Relaxed structures from a DFT study of SiH(NMe2)3 adsorbed on bare NiAl(110)

They can include metastable forms and reference structures, such as a clean host or a free molecule. Learned potentials proposed many of the starting structures, and made any amorphous part.

A slab (Al32C6H19N3Ni32Si), relaxed in vdW-DF2 with the first 32 atoms held:
93
Lattice="11.7522 0 0 -5.8761 8.3101 0 0 0 27.7614" pbc="T T F"
Al 1.469 0 5.141
Al 4.407 0 5.141
Al 7.346 0 5.141
Al 10.283 0 5.141
Ni 0 2.078 5.141
Ni 2.938 2.078 5.141
Ni 5.876 2.078 5.141
Ni 8.814 2.078 5.141
Al -1.469 4.155 5.141
Al 1.469 4.155 5.141
Al 4.407 4.155 5.141
Al 7.346 4.155 5.141
Ni -2.938 6.233 5.141
Ni 0 6.233 5.141
Ni 2.938 6.233 5.141
Ni 5.876 6.233 5.141
Ni 0 0 7.219
Ni 2.938 0 7.219
Ni 5.876 0 7.219
Ni 8.814 0 7.219
Al -1.469 2.078 7.219
Al 1.469 2.078 7.219
Al 4.407 2.078 7.219
Al 7.346 2.078 7.219
Ni -2.938 4.155 7.219
Ni 0 4.155 7.219
Ni 2.938 4.155 7.219
Ni 5.876 4.155 7.219
Al -4.407 6.233 7.219
Al -1.469 6.233 7.219
Al 1.469 6.233 7.219
Al 4.407 6.233 7.219
Ni 8.827 2.042 9.339
Ni 0.001 2.065 9.271
Ni 2.951 2.08 9.256
Ni 5.853 2.063 9.259
Al -1.469 4.116 9.286
Al 7.338 4.144 9.286
Al 1.473 4.157 9.29
Al 4.411 4.18 9.286
Ni -2.922 6.214 9.262
Ni -0.031 6.228 9.255
Ni 5.876 6.247 9.264
Ni 2.952 6.265 9.326
Al -4.363 8.305 9.272
Al -1.485 8.305 9.253
Al 1.457 8.305 9.323
Al 4.383 8.308 9.37
Ni 0.108 0.003 11.198
Ni 3 0.014 11.325
Ni 5.743 0.008 11.282
Ni -0.009 4.109 11.27
Ni 8.822 4.097 11.255
Ni 2.961 4.209 11.254
Ni 5.862 4.196 11.271
Al 1.513 2.095 11.416
Al 7.286 2.093 11.394
Al 4.399 2.182 11.436
Al -1.481 6.102 11.427
Al -4.379 6.209 11.402
Al 1.422 6.199 11.386
Ni 2.847 8.295 11.446
Al -1.426 2.041 11.764
Al 4.462 6.259 11.774
H -1.494 7.822 12.241
Si 3.313 8.3 13.647
H 6.281 0.019 13.866
N 10.208 1.618 13.923
N 4.346 6.687 13.933
H 0.5 1.001 14.08
H 6.38 7.334 14.085
H 8.354 2.678 14.202
H 2.507 5.602 14.213
H -1.941 3.653 14.407
H 3.98 4.646 14.411
C -0.205 1.642 14.601
H 0.189 2.663 14.574
C 9.367 2.673 14.6
C 3.521 5.618 14.609
H 6.097 5.666 14.571
C 5.688 6.68 14.605
C 6.602 0.015 14.905
N 2.189 8.295 14.997
H 6.192 0.914 15.392
H 0.28 7.446 15.396
H -0.285 1.327 15.648
H 9.325 2.504 15.68
H 3.479 5.783 15.689
H 5.607 6.989 15.654
C 2.647 8.291 16.394
H 3.736 8.275 16.456
H 8.169 0.873 16.932
H 2.266 7.412 16.935
